Relaxed structures from a DFT study of the aqueous cleavage of the In-O bond of In(OH)F(H2O)-OIn(OH)2(H2O) (a cluster model of In2O3) by HF with H3O⁺; 3 further explicit waters, its parts already together

They can include metastable forms and fragments. Learned potentials proposed many of the starting structures.

The reactants' complex (2 F, 17 H, 2 In and 10 O atoms, charge +1, singlet), relaxed in B3LYP-D4 in a continuum of water:
31
pbc="F F F"
O 0.222 -1.786 0.64
In -1.405 -1.294 -0.715
O -0.034 -1.501 -2.469
O -2.72 -2.745 -1.269
O -1.243 0.774 -1.148
In 0.598 1.81 -0.826
O -0.47 2.937 0.769
O 1.851 1.158 0.852
F 1.091 3.575 -1.701
F -1.851 1.36 2.165
O 2.64 -1.159 -0.352
O -2.708 -0.692 0.985
O 0.272 0.008 2.635
O 1.58 0.479 -2.135
H 0.216 -1.208 1.454
H 0.476 -2.327 -2.469
H -1.034 3.645 0.418
H -2.403 -3.164 -2.084
H -1.071 2.332 1.327
H 2.375 0.37 0.568
H 1.3 0.818 1.617
H 0.645 -0.737 -2.443
H 3.428 -1.696 -0.517
H -1.983 1.269 -0.761
H 2.44 -0.644 -1.181
H -2.389 0.14 1.476
H -2.846 -1.382 1.654
H 0.487 -0.137 3.568
H -0.576 0.538 2.595
H 1.128 -1.667 0.239
H 1.985 0.928 -2.892

The products' complex (2 F, 17 H, 2 In and 10 O atoms, charge +1, singlet), relaxed in B3LYP-D4 in a continuum of water:
31
pbc="F F F"
O -0.301 0.866 -3.236
In -1.408 -0.631 -1.935
O 0.528 -1.629 -1.755
O -1.936 -2.032 -0.264
O -1.978 0.973 -0.75
In 1.784 1.363 0.38
O 2.113 1.248 2.627
O -0.249 1.897 0.843
F 1.441 1.83 -1.63
F 3.416 2.57 0.394
O -0.407 0.529 3.206
O -2.535 -1.589 -3.341
O -0.193 -1.727 1.705
O 1.801 -0.713 0.245
H 0.416 1.271 -2.659
H 1.06 -1.503 -2.558
H 0.155 0.463 -3.993
H -2.826 -1.869 0.088
H 2.401 2.087 3.024
H -0.494 1.531 1.728
H -1.308 -1.947 0.517
H 1.256 1.008 3.067
H -0.961 0.519 4.001
H -0.947 1.518 0.17
H 0.617 -1.404 1.215
H -0.44 -0.377 2.809
H -2.592 -1.042 -4.14
H 0.064 -2.558 2.132
H -2.253 1.712 -1.316
H 2.678 -1.095 0.397
H 1.098 -1.27 -0.973

An intermediate (2 F, 17 H, 2 In and 10 O atoms, charge +1, singlet), relaxed in B3LYP-D4 in a continuum of water:
31
pbc="F F F"
O -0.267 0.286 -2.89
In -1.109 -1.165 -1.353
O 0.647 -2.275 -1.466
O -1.678 -2.466 0.423
O -0.707 0.4 0.058
In 1.33 1.009 0.505
O 0.734 0.611 2.648
O 0.581 3.107 0.78
F 1.645 1.354 -1.541
F 3.199 1.602 1.097
O 0.258 -2.033 2.265
O -2.965 -1.398 -2.161
O -1.575 2.881 -0.76
O 2.004 -1.119 0.326
H -0.905 0.969 -3.153
H 1.039 -2.199 -2.349
H 0.492 0.768 -2.444
H -2.549 -2.253 0.798
H 0.511 -0.352 2.739
H 1.22 3.782 0.497
H -1.023 -2.354 1.166
H 1.443 0.789 3.289
H 1.028 -1.964 1.656
H -1.192 0.226 0.881
H -1.455 1.922 -0.558
H 0.472 -2.739 2.895
H -3.028 -0.885 -2.981
H -2.426 3.125 -0.364
H -0.235 3.228 0.213
H 2.963 -1.237 0.243
H 1.544 -1.621 -0.462

An intermediate (2 F, 17 H, 2 In and 10 O atoms, charge +1, singlet), relaxed in B3LYP-D4 in a continuum of water:
31
pbc="F F F"
O 1.716 2.656 0.732
In 1.068 0.751 1.825
O 2.678 -0.178 0.927
O 0.193 -1.217 2.417
O -0.567 0.732 0.3
In -0.442 -1.03 -1.335
O 1.768 -0.846 -1.372
O -0.215 -2.414 0.214
F -0.417 0.484 -2.762
F -2.536 -1.084 -1.348
O -0.048 2.693 -1.374
O 0.667 1.812 3.512
O -3.009 0.207 0.922
O -0.29 -2.52 -3.033
H 2.658 2.639 0.495
H 2.921 -0.982 1.411
H 1.223 2.786 -0.115
H -0.644 -1.128 2.901
H 2.175 -0.593 -0.462
H -0.992 -2.99 0.258
H -0.02 -1.747 1.549
H 2.072 -0.175 -2.005
H -0.624 3.433 -1.618
H -0.566 1.584 -0.226
H -1.502 0.613 0.695
H -0.148 2.002 -2.078
H 0.308 1.211 4.183
H -3.122 -0.401 1.67
H -3.041 -0.36 0.111
H -1.037 -2.493 -3.657
H -0.228 -3.444 -2.737
